Relaxed structures from a DFT study of these cases:
- tetrakis(ethylmethylamido)hafnium adsorbed on a full inhibitor layer of ethanol (bound by EtOH → C2H5O* + ½ H2; 5.7 per nm²) on bare Ru(0001)
- the reaction Hf(NEtMe)4 → C12H31HfN4* + H* (by C-H scission; Hf(NEtMe)4 = tetrakis(ethylmethylamido)hafnium) at a full inhibitor layer of ethanol (bound by EtOH → C2H5O* + ½ H2; 5.7 per nm²) on bare Ru(0001)
- the reaction [C2H5O]* + Hf(NEtMe)4 → NEtMe* + [C2H5O]Hf(NEtMe)3 (Hf(NEtMe)4 = tetrakis(ethylmethylamido)hafnium) at a full inhibitor layer of ethanol (bound by EtOH → C2H5O* + ½ H2; 5.7 per nm²) on bare Ru(0001)
- the reaction Hf(NEtMe)4 → Hf(NEtMe)3* + NEtMe* (Hf(NEtMe)4 = tetrakis(ethylmethylamido)hafnium) at a full inhibitor layer of ethanol (bound by EtOH → C2H5O* + ½ H2; 5.7 per nm²) on bare Ru(0001)
- tetrakis(ethylmethylamido)hafnium adsorbed on a full inhibitor layer of ethanol (bound by EtOH → C2H5O* + ½ H2; 5.7 per nm²), less one molecule per cell, on bare Ru(0001)
- the reaction Hf(NEtMe)4 → C12H31HfN4* + H* (by C-H scission; Hf(NEtMe)4 = tetrakis(ethylmethylamido)hafnium) at a full inhibitor layer of ethanol (bound by EtOH → C2H5O* + ½ H2; 5.7 per nm²), less one molecule per cell, on bare Ru(0001)
- the reaction Hf(NEtMe)4 → Hf(NEtMe)3* + NEtMe* (Hf(NEtMe)4 = tetrakis(ethylmethylamido)hafnium) at a full inhibitor layer of ethanol (bound by EtOH → C2H5O* + ½ H2; 5.7 per nm²), less one molecule per cell, on bare Ru(0001)
- the reaction [C2H5O]* + Hf(NEtMe)4 → NEtMe* + [C2H5O]Hf(NEtMe)3 (Hf(NEtMe)4 = tetrakis(ethylmethylamido)hafnium) at a full inhibitor layer of ethanol (bound by EtOH → C2H5O* + ½ H2; 5.7 per nm²), less one molecule per cell, on bare Ru(0001)

They can include metastable forms and reference structures, such as a clean host or a free molecule. Learned potentials proposed many of the starting structures, and made any amorphous part.

A slab (C16H40O8Ru100), relaxed in r2SCAN+rVV10 with the first 50 atoms held:
164
Lattice="13.485 0 0 -6.7425 11.6784 0 0 0 25" pbc="T T F"
Ru 0 1.557 6
Ru 2.697 1.557 6
Ru 5.394 1.557 6
Ru 8.091 1.557 6
Ru 10.788 1.557 6
Ru -1.349 3.893 6
Ru 1.348 3.893 6
Ru 4.045 3.893 6
Ru 6.742 3.893 6
Ru 9.439 3.893 6
Ru -2.697 6.229 6
Ru 0 6.229 6
Ru 2.697 6.229 6
Ru 5.394 6.229 6
Ru 8.091 6.229 6
Ru -4.046 8.564 6
Ru -1.349 8.564 6
Ru 1.348 8.564 6
Ru 4.045 8.564 6
Ru 6.742 8.564 6
Ru -5.394 10.9 6
Ru -2.697 10.9 6
Ru 0 10.9 6
Ru 2.697 10.9 6
Ru 5.394 10.9 6
Ru 1.348 0.779 8.126
Ru 4.045 0.779 8.126
Ru 6.742 0.779 8.126
Ru 9.439 0.779 8.126
Ru 12.136 0.779 8.126
Ru 0 3.114 8.126
Ru 2.697 3.114 8.126
Ru 5.394 3.114 8.126
Ru 8.091 3.114 8.126
Ru 10.788 3.114 8.126
Ru -1.349 5.45 8.126
Ru 1.348 5.45 8.126
Ru 4.045 5.45 8.126
Ru 6.742 5.45 8.126
Ru 9.439 5.45 8.126
Ru -2.697 7.786 8.126
Ru 0 7.786 8.126
Ru 2.697 7.786 8.126
Ru 5.394 7.786 8.126
Ru 8.091 7.786 8.126
Ru -4.046 10.121 8.126
Ru -1.349 10.121 8.126
Ru 1.348 10.121 8.126
Ru 4.045 10.121 8.126
Ru 6.742 10.121 8.126
Ru 0.016 1.546 10.243
Ru 2.68 1.548 10.243
Ru -1.357 3.904 10.246
Ru 4.053 3.898 10.243
Ru 0 6.224 10.223
Ru 8.097 6.235 10.24
Ru -4.057 8.557 10.244
Ru 4.05 8.566 10.219
Ru -0.008 10.9 10.247
Ru 2.717 10.894 10.249
Ru 5.41 1.556 10.259
Ru 8.089 1.566 10.261
Ru 10.781 1.555 10.251
Ru 1.353 3.899 10.272
Ru 6.738 3.886 10.25
Ru 9.44 3.886 10.253
Ru -2.699 6.215 10.279
Ru 2.696 6.225 10.266
Ru 5.398 6.231 10.275
Ru -1.332 8.566 10.252
Ru 1.341 8.558 10.273
Ru 6.745 8.554 10.263
Ru -5.391 10.911 10.266
Ru -2.693 10.906 10.252
Ru 5.386 10.899 10.278
Ru 9.41 0.743 12.313
Ru 4.056 0.824 12.293
Ru 6.781 0.751 12.321
Ru 12.118 0.796 12.304
Ru -0.03 3.088 12.281
Ru 2.739 3.112 12.289
Ru 5.354 3.102 12.317
Ru 10.837 3.09 12.312
Ru 8.087 3.154 12.317
Ru 4.038 5.444 12.294
Ru 6.777 5.442 12.317
Ru 9.421 5.426 12.312
Ru -1.334 5.464 12.311
Ru 1.346 5.459 12.323
Ru 0.019 7.749 12.317
Ru -2.724 7.813 12.292
Ru 2.738 7.8 12.306
Ru 5.403 7.787 12.34
Ru 8.048 7.797 12.298
Ru -4.024 10.078 12.299
Ru -1.389 10.085 12.316
Ru 1.321 10.149 12.29
Ru 4.064 10.09 12.326
Ru 6.775 10.104 12.284
Ru 1.348 0.757 12.374
O -0.045 6.198 13.842
O -1.327 2.402 13.858
O 4.027 2.42 13.878
O 8.106 4.678 13.875
O 4.046 8.528 13.851
O -2.696 9.325 13.863
O 1.359 11.624 13.867
O 1.471 0.799 14.36
H -5.701 10.515 14.849
H 6.415 11.623 14.877
H 2.806 4.531 15.07
H 4.569 4.713 15.128
C -5.996 11.552 15.117
H -1.435 11.194 15.207
C -1.326 2.656 15.257
C 3.874 2.675 15.272
C 8.153 4.807 15.289
C -0.146 6.196 15.264
H 9.223 6.668 15.272
H 7.461 6.839 15.291
C 4.046 8.386 15.269
C -2.649 9.441 15.28
H -3.168 11.523 15.28
C 1.34 11.578 15.289
H -1.566 3.716 15.4
H 0.687 8.163 15.449
H 6.511 1.338 15.465
H 10.162 1.949 15.499
H 8.123 2.037 15.484
C 3.719 4.155 15.542
H -1.179 6.46 15.523
H 4.1 7.313 15.491
H 6.147 8.792 15.461
H 2.99 2.119 15.6
H -0.31 2.473 15.622
H 0.048 5.175 15.61
H 1.858 6.846 15.593
H -1.856 8.774 15.645
H 3.09 8.77 15.641
H 0.721 10.725 15.593
H 2.364 11.397 15.636
H 9.005 4.217 15.652
H 7.232 4.372 15.698
C 8.298 6.257 15.688
H -3.609 9.093 15.682
H 5.104 10.199 15.697
C -2.376 10.875 15.661
C 7.528 1.193 15.834
H 4.755 2.278 15.789
H 11.393 0.732 15.85
C 0.848 7.159 15.856
C 5.2 9.129 15.889
C 11.141 1.789 15.954
C 0.953 0.086 16.61
H 3.667 4.343 16.619
H -2.303 10.989 16.747
H 8.318 6.359 16.777
H 0.666 1.098 16.903
H 7.517 1.189 16.927
H 0.758 7.192 16.945
H -4.746 11.615 16.887
H 11.083 2.034 17.017
H 5.218 8.966 16.97
H 7.085 11.058 17.178

A slab (C28H72HfN4O8Ru100), relaxed in r2SCAN+rVV10 with the first 50 atoms held:
213
Lattice="13.485 0 0 -6.7425 11.6784 0 0 0 30" pbc="T T F"
Ru 0 1.557 6
Ru 2.697 1.557 6
Ru 5.394 1.557 6
Ru 8.091 1.557 6
Ru 10.788 1.557 6
Ru -1.349 3.893 6
Ru 1.348 3.893 6
Ru 4.045 3.893 6
Ru 6.742 3.893 6
Ru 9.439 3.893 6
Ru -2.697 6.229 6
Ru 0 6.229 6
Ru 2.697 6.229 6
Ru 5.394 6.229 6
Ru 8.091 6.229 6
Ru -4.046 8.564 6
Ru -1.349 8.564 6
Ru 1.348 8.564 6
Ru 4.045 8.564 6
Ru 6.742 8.564 6
Ru -5.394 10.9 6
Ru -2.697 10.9 6
Ru 0 10.9 6
Ru 2.697 10.9 6
Ru 5.394 10.9 6
Ru 1.348 0.779 8.126
Ru 4.045 0.779 8.126
Ru 6.742 0.779 8.126
Ru 9.439 0.779 8.126
Ru 12.136 0.779 8.126
Ru 0 3.114 8.126
Ru 2.697 3.114 8.126
Ru 5.394 3.114 8.126
Ru 8.091 3.114 8.126
Ru 10.788 3.114 8.126
Ru -1.349 5.45 8.126
Ru 1.348 5.45 8.126
Ru 4.045 5.45 8.126
Ru 6.742 5.45 8.126
Ru 9.439 5.45 8.126
Ru -2.697 7.786 8.126
Ru 0 7.786 8.126
Ru 2.697 7.786 8.126
Ru 5.394 7.786 8.126
Ru 8.091 7.786 8.126
Ru -4.046 10.121 8.126
Ru -1.349 10.121 8.126
Ru 1.348 10.121 8.126
Ru 4.045 10.121 8.126
Ru 6.742 10.121 8.126
Ru 0.016 1.544 10.239
Ru 2.682 1.547 10.242
Ru 10.777 1.547 10.245
Ru 5.398 1.557 10.248
Ru 8.084 1.571 10.248
Ru -1.352 3.906 10.243
Ru 4.054 3.905 10.238
Ru 0.001 6.225 10.222
Ru 8.098 6.248 10.246
Ru -4.053 8.559 10.235
Ru -1.332 8.561 10.248
Ru -2.69 10.909 10.248
Ru -0.012 10.899 10.242
Ru 2.712 10.89 10.24
Ru 5.381 10.894 10.246
Ru 1.355 3.9 10.277
Ru 6.743 3.88 10.261
Ru 9.439 3.887 10.256
Ru -2.711 6.222 10.273
Ru 2.698 6.222 10.261
Ru 5.393 6.226 10.264
Ru 1.344 8.563 10.273
Ru 4.048 8.572 10.264
Ru 6.748 8.571 10.253
Ru -5.396 10.901 10.283
Ru 4.047 0.824 12.299
Ru 6.778 0.752 12.299
Ru 9.393 0.766 12.296
Ru 12.148 0.801 12.289
Ru -0.033 3.086 12.279
Ru 2.752 3.115 12.284
Ru 5.356 3.108 12.31
Ru 10.841 3.085 12.287
Ru 8.11 3.163 12.328
Ru 9.425 5.398 12.324
Ru -1.326 5.467 12.309
Ru 1.339 5.456 12.326
Ru 4.025 5.471 12.295
Ru 6.715 5.45 12.271
Ru -2.7 7.821 12.288
Ru 0.013 7.75 12.316
Ru 2.723 7.77 12.297
Ru 5.389 7.761 12.307
Ru -4.021 10.116 12.314
Ru -1.389 10.074 12.312
Ru 6.712 10.148 12.294
Ru 1.312 10.15 12.287
Ru 1.351 0.758 12.387
Ru 8.042 7.745 12.417
Ru 4.033 10.107 12.356
H 8.054 9.361 13.262
O 8.05 0 13.864
O -1.288 2.319 13.854
O 4.046 2.391 13.868
O -0.019 6.143 13.86
O -2.521 9.205 13.911
O 8.528 4.363 14.02
O 3.998 10.04 14.335
O 1.446 0.854 14.361
C 7.843 7.415 14.527
H 5.657 7.72 14.461
H 3.313 8.098 14.591
H 10.183 3.369 14.714
H 8.057 6.367 14.703
H 2.086 9.363 14.738
H 8.651 7.998 14.984
C 3.143 9.143 14.969
H -4.731 10.654 14.987
H 7.022 10.964 15.045
H 5.897 0.922 15.075
C 9.297 3.875 15.111
H 6.522 5.104 15.121
H -1.005 8.539 15.112
H 1.841 3.026 15.202
H 2.906 4.448 15.193
H 4.849 5.673 15.185
C 6.518 7.767 15.202
C -2.049 8.858 15.212
C -5.474 11.435 15.213
C 7.814 0.02 15.27
H 7.187 2.085 15.304
C -1.159 2.28 15.275
C 3.918 2.556 15.284
C -0.029 5.855 15.26
H 0.155 4.782 15.374
H 11.728 0.212 15.469
H -0.104 2.104 15.492
H -3.24 5.757 15.52
H 6.511 8.809 15.539
C 6.827 1.103 15.617
H 10.411 1.368 15.601
H 8.707 3.123 15.648
C 2.754 3.454 15.62
H -1.033 6.075 15.641
H 2.009 6.457 15.581
H -2.633 7.999 15.565
H 0.675 10.718 15.562
H 3.777 1.562 15.716
H 4.859 2.967 15.661
H -1.439 3.267 15.662
H -1.735 10.914 15.71
H 8.775 0.154 15.774
C 5.775 5.571 15.78
C 11.457 1.195 15.861
H 0.822 7.729 15.887
C 1.016 6.66 15.988
C 9.707 4.973 16.062
C -2.168 10.023 16.165
N 6.2 6.865 16.293
H -3.208 10.232 16.408
C 3.373 9.175 16.466
H 5.583 4.869 16.595
H 8.845 5.425 16.559
C 1.407 0.18 16.669
H 6.62 1.119 16.691
H 2.642 3.548 16.705
H 4.387 8.861 16.701
H 2.314 0.768 16.811
H 10.367 4.557 16.827
H 3.227 10.193 16.838
H 0.558 0.775 17.008
H 11.546 1.186 16.952
H 2.685 8.512 16.994
H 1.014 6.404 17.051
H -1.633 9.813 17.096
H -4.237 7.662 17.15
H -5.262 10.98 17.313
H -1.948 7.402 17.938
H 6.887 9.509 17.852
H 5.439 10.499 17.956
H 3.838 5.595 18.19
C -4.062 7.791 18.223
H 4.328 3.91 18.306
Hf 6.327 7.025 18.344
H 7.546 3.485 18.359
H -3.949 8.877 18.398
C 6.089 9.829 18.539
H -2.864 6.02 18.562
C -2.755 7.104 18.613
H 6.065 2.591 18.73
C 4.329 4.866 18.848
N 8.257 7.297 18.927
N 5.381 8.683 19.07
C 6.897 3.145 19.17
N 5.663 5.309 19.199
H 6.577 10.428 19.325
H 3.64 9.778 19.442
H -2.449 7.368 19.627
H 3.006 7.388 19.616
H 3.689 4.75 19.735
H 7.462 2.451 19.796
C 6.407 4.34 19.987
C 4.313 9.071 19.957
H 7.274 4.842 20.427
C 8.335 7.491 20.366
C 3.506 7.885 20.449
H -4.881 8.527 20.627
H 5.787 3.985 20.826
H 9.061 6.822 20.845
H 7.363 7.286 20.835
H 4.722 9.626 20.821
H 4.151 7.152 20.94
H 2.743 8.205 21.16

A slab (C28H72HfN4O8Ru100), relaxed in r2SCAN+rVV10 with the first 50 atoms held:
213
Lattice="13.485 0 0 -6.7425 11.6784 0 0 0 30" pbc="T T F"
Ru 0 1.557 6
Ru 2.697 1.557 6
Ru 5.394 1.557 6
Ru 8.091 1.557 6
Ru 10.788 1.557 6
Ru -1.349 3.893 6
Ru 1.348 3.893 6
Ru 4.045 3.893 6
Ru 6.742 3.893 6
Ru 9.439 3.893 6
Ru -2.697 6.229 6
Ru 0 6.229 6
Ru 2.697 6.229 6
Ru 5.394 6.229 6
Ru 8.091 6.229 6
Ru -4.046 8.564 6
Ru -1.349 8.564 6
Ru 1.348 8.564 6
Ru 4.045 8.564 6
Ru 6.742 8.564 6
Ru -5.394 10.9 6
Ru -2.697 10.9 6
Ru 0 10.9 6
Ru 2.697 10.9 6
Ru 5.394 10.9 6
Ru 1.348 0.779 8.126
Ru 4.045 0.779 8.126
Ru 6.742 0.779 8.126
Ru 9.439 0.779 8.126
Ru 12.136 0.779 8.126
Ru 0 3.114 8.126
Ru 2.697 3.114 8.126
Ru 5.394 3.114 8.126
Ru 8.091 3.114 8.126
Ru 10.788 3.114 8.126
Ru -1.349 5.45 8.126
Ru 1.348 5.45 8.126
Ru 4.045 5.45 8.126
Ru 6.742 5.45 8.126
Ru 9.439 5.45 8.126
Ru -2.697 7.786 8.126
Ru 0 7.786 8.126
Ru 2.697 7.786 8.126
Ru 5.394 7.786 8.126
Ru 8.091 7.786 8.126
Ru -4.046 10.121 8.126
Ru -1.349 10.121 8.126
Ru 1.348 10.121 8.126
Ru 4.045 10.121 8.126
Ru 6.742 10.121 8.126
Ru 0.025 1.545 10.245
Ru 2.682 1.543 10.245
Ru 4.057 3.901 10.242
Ru 9.434 3.887 10.225
Ru 0.007 6.227 10.218
Ru 5.383 6.22 10.247
Ru 8.102 6.245 10.24
Ru -4.047 8.567 10.22
Ru -1.328 8.561 10.24
Ru -0.005 10.898 10.243
Ru 2.711 10.887 10.241
Ru 5.396 1.556 10.257
Ru 8.084 1.576 10.254
Ru 10.788 1.561 10.268
Ru -1.355 3.89 10.261
Ru 1.354 3.899 10.278
Ru 6.738 3.875 10.283
Ru -2.705 6.222 10.262
Ru 2.702 6.221 10.258
Ru 1.344 8.562 10.271
Ru 4.042 8.574 10.256
Ru 6.758 8.568 10.259
Ru -5.391 10.903 10.279
Ru -2.692 10.909 10.25
Ru 5.381 10.89 10.254
Ru 9.39 0.743 12.288
Ru 4.042 0.824 12.308
Ru 6.779 0.751 12.303
Ru 12.152 0.789 12.28
Ru -0.017 3.081 12.285
Ru 2.745 3.106 12.289
Ru 5.364 3.097 12.325
Ru 8.119 3.133 12.317
Ru 9.465 5.417 12.285
Ru -1.301 5.486 12.296
Ru 1.355 5.462 12.328
Ru 4.014 5.47 12.293
Ru 6.734 5.478 12.294
Ru 0.014 7.749 12.319
Ru -2.706 7.808 12.278
Ru 2.718 7.774 12.286
Ru 5.361 7.771 12.283
Ru -4.008 10.087 12.327
Ru -1.374 10.076 12.304
Ru 1.32 10.147 12.295
Ru 6.726 10.135 12.294
Ru 1.35 0.74 12.405
Ru 10.801 3.109 12.394
Ru 8.038 7.709 12.39
Ru 4.041 10.107 12.359
H 8.079 9.274 13.306
O -1.278 2.31 13.828
O -2.628 9.268 13.845
O 3.988 2.362 13.896
O 9.345 3.988 13.896
O -0.009 6.181 13.857
O 1.303 11.661 13.873
H 6.95 5.701 14.174
C 7.352 6.783 14.193
O 4.113 10.15 14.342
O 1.352 0.724 14.405
H 5.481 7.897 14.442
H 8.275 6.634 14.759
H 3.474 8.231 14.768
H 6.548 11.066 14.788
H 2.256 9.476 14.938
H -5.312 10.438 15.029
H 6.032 1.153 15.102
C 6.359 7.553 15.054
C 3.327 9.282 15.098
C -1.358 2.418 15.241
H 1.697 2.925 15.202
H 2.732 4.365 15.171
H -3.384 6.06 15.235
H 4.073 6.246 15.218
C -5.926 11.346 15.153
H 10.203 1.494 15.253
C 3.779 2.485 15.308
C 9.078 4.161 15.288
H 5.288 4.969 15.252
C -0.053 6.056 15.277
C -2.624 9.132 15.256
C 1.064 11.657 15.276
H 7.475 2.1 15.432
H 8.017 4.413 15.387
H 6.831 8.485 15.386
H -1.666 3.44 15.47
H 0.132 5.003 15.524
H -1.773 8.496 15.532
H -3.549 8.614 15.536
H 0.55 10.719 15.527
H 11.507 0.385 15.633
H -0.348 2.268 15.631
C 2.6 3.376 15.616
H -1.067 6.314 15.598
H 1.969 6.706 15.602
H -1.592 10.968 15.617
H -3.348 11.121 15.552
C 6.965 1.166 15.669
H 3.601 1.484 15.708
H 0.766 8 15.676
C 11.153 1.405 15.788
H 4.7 2.878 15.751
H 9.235 3.202 15.788
C 4.876 5.809 15.833
H 2.03 11.655 15.788
C 9.928 5.238 15.937
C 0.96 6.956 15.935
C -2.529 10.49 15.902
N 5.863 6.809 16.19
H -2.586 4.864 16.259
C 3.668 9.4 16.573
C -5.989 11.669 16.64
H 6.734 1.144 16.739
H 2.484 3.485 16.701
H 4.405 5.388 16.731
H 4.746 9.28 16.714
H 9.405 5.621 16.818
H 0.131 0.858 16.852
H 10.976 1.573 16.856
H 1.753 0.187 17.035
H 0.914 6.846 17.022
H -2.57 10.416 16.992
H 3.379 10.377 16.969
H 6.321 3.949 17.122
H 8.463 7.638 17.106
H 3.157 8.623 17.145
H 7.07 10.816 17.178
H -4.752 9.341 17.399
H 7.847 3.303 17.701
H -2.73 7.904 17.854
C 8.639 8.374 17.914
C 6.925 3.806 18.021
Hf 6.283 6.846 18.199
C -3.524 8.029 18.594
H 6.384 3.102 18.678
N 7.171 5.068 18.682
N 7.475 8.374 18.79
H 4.284 4.732 19.098
H 9.891 4.842 19.104
H -3.614 7.099 19.159
H 2.794 5.647 19.299
N 4.558 6.783 19.286
H -3.215 8.818 19.282
H 4.42 8.879 19.34
H 2.866 8.051 19.424
H 9.226 3.251 19.479
H -5.767 10.35 19.494
C 3.841 5.573 19.642
C 3.917 7.997 19.749
C 9.277 4.287 19.816
C 7.886 4.908 19.941
C 7.532 9.333 19.868
H 7.974 5.893 20.414
H 6.584 9.344 20.409
H 7.288 4.286 20.63
H -5.164 9.104 20.597
H 9.782 4.293 20.785
H 3.928 8.096 20.843
C 3.859 5.247 21.133
H 3.339 4.307 21.328
H 4.889 5.153 21.483
H 3.37 6.025 21.722

A slab (C16H40O8Ru100), relaxed in r2SCAN+rVV10 with the first 50 atoms held:
164
Lattice="13.485 0 0 -6.7425 11.6784 0 0 0 25" pbc="T T F"
Ru 0 1.557 6
Ru 2.697 1.557 6
Ru 5.394 1.557 6
Ru 8.091 1.557 6
Ru 10.788 1.557 6
Ru -1.349 3.893 6
Ru 1.348 3.893 6
Ru 4.045 3.893 6
Ru 6.742 3.893 6
Ru 9.439 3.893 6
Ru -2.697 6.229 6
Ru 0 6.229 6
Ru 2.697 6.229 6
Ru 5.394 6.229 6
Ru 8.091 6.229 6
Ru -4.046 8.564 6
Ru -1.349 8.564 6
Ru 1.348 8.564 6
Ru 4.045 8.564 6
Ru 6.742 8.564 6
Ru -5.394 10.9 6
Ru -2.697 10.9 6
Ru 0 10.9 6
Ru 2.697 10.9 6
Ru 5.394 10.9 6
Ru 1.348 0.779 8.126
Ru 4.045 0.779 8.126
Ru 6.742 0.779 8.126
Ru 9.439 0.779 8.126
Ru 12.136 0.779 8.126
Ru 0 3.114 8.126
Ru 2.697 3.114 8.126
Ru 5.394 3.114 8.126
Ru 8.091 3.114 8.126
Ru 10.788 3.114 8.126
Ru -1.349 5.45 8.126
Ru 1.348 5.45 8.126
Ru 4.045 5.45 8.126
Ru 6.742 5.45 8.126
Ru 9.439 5.45 8.126
Ru -2.697 7.786 8.126
Ru 0 7.786 8.126
Ru 2.697 7.786 8.126
Ru 5.394 7.786 8.126
Ru 8.091 7.786 8.126
Ru -4.046 10.121 8.126
Ru -1.349 10.121 8.126
Ru 1.348 10.121 8.126
Ru 4.045 10.121 8.126
Ru 6.742 10.121 8.126
Ru 0.022 1.549 10.241
Ru 2.681 1.551 10.248
Ru 10.775 1.552 10.246
Ru -1.353 3.906 10.24
Ru 4.055 3.906 10.241
Ru 0.002 6.229 10.222
Ru -4.056 8.556 10.234
Ru -1.333 8.562 10.249
Ru -0.008 10.9 10.247
Ru 2.714 10.886 10.245
Ru 5.4 1.556 10.252
Ru 8.083 1.574 10.254
Ru 1.357 3.901 10.28
Ru 6.745 3.876 10.26
Ru 9.428 3.893 10.254
Ru -2.707 6.218 10.278
Ru 2.699 6.223 10.265
Ru 5.386 6.228 10.264
Ru 8.103 6.238 10.251
Ru 1.341 8.565 10.267
Ru 4.053 8.576 10.252
Ru 6.744 8.56 10.258
Ru -5.389 10.907 10.269
Ru -2.695 10.909 10.256
Ru 5.385 10.889 10.275
Ru 4.049 0.822 12.303
Ru 6.776 0.758 12.313
Ru 9.396 0.759 12.297
Ru 12.119 0.826 12.277
Ru -0.024 3.087 12.285
Ru 2.749 3.118 12.299
Ru 5.353 3.102 12.314
Ru 10.837 3.092 12.282
Ru 9.412 5.409 12.34
Ru -1.319 5.47 12.299
Ru 1.341 5.46 12.328
Ru 4.034 5.477 12.297
Ru 6.707 5.475 12.28
Ru 5.414 7.749 12.295
Ru -2.73 7.812 12.294
Ru 0.013 7.754 12.319
Ru 2.732 7.785 12.301
Ru 8.061 7.764 12.295
Ru -4.009 10.082 12.287
Ru -1.383 10.084 12.311
Ru 6.754 10.101 12.3
Ru 1.317 10.154 12.289
Ru 1.338 0.732 12.369
Ru 8.112 3.174 12.351
Ru 4.043 10.097 12.372
O -1.322 2.37 13.836
O -0.049 6.192 13.846
O 4.044 2.416 13.889
O -2.676 9.322 13.867
O 1.328 11.647 13.853
O 8.766 4.278 14.07
H 2.928 8.215 14.321
H 6.608 10.587 14.296
O 1.208 0.527 14.359
O 3.977 10.031 14.368
H 6.967 5.301 14.459
H 5.41 7.789 14.745
H -5.165 10.199 14.685
C -5.941 10.971 14.835
C 7.867 4.881 14.98
C 3.557 8.88 15.004
H 2.385 4.148 15.136
H 8.87 6.772 15.051
H 6.412 1.401 15.336
H 10.029 1.934 15.313
C -1.385 2.407 15.259
C 4.004 2.745 15.284
C -0.19 6.109 15.265
C -2.622 9.395 15.287
H -1.645 11.297 15.304
C 1.205 11.583 15.271
H 11.085 0.513 15.38
H -3.405 11.402 15.382
H 1.886 2.472 15.456
H 4.768 3.51 15.468
H -1.225 6.38 15.507
C 4.698 8.044 15.548
H 0.549 10.736 15.509
H 8.039 2.031 15.561
H -0.418 2.061 15.636
H -1.537 3.451 15.556
H -0.029 5.064 15.55
H 0.671 8.045 15.599
H -1.744 8.826 15.619
C 10.96 1.542 15.728
C 2.633 3.235 15.687
H 7.476 4.106 15.653
C 8.545 5.991 15.749
H 1.819 6.704 15.722
H -3.519 8.904 15.686
C -2.538 10.835 15.732
H 2.199 11.376 15.677
C 7.379 1.198 15.802
H 4.274 1.847 15.847
H 2.85 9.134 15.812
C 0.798 7.017 15.95
H 4.335 7.108 15.981
H 9.424 5.608 16.273
H 5.242 8.608 16.309
C -6.309 11.024 16.31
H 7.858 6.431 16.477
H 6.278 11.616 16.479
H 7.006 10.015 16.693
H 10.887 1.547 16.82
H 2.612 3.452 16.76
H -2.483 10.902 16.822
H 7.249 1.149 16.887
H -5.48 11.472 16.865
H 0.655 6.99 17.033
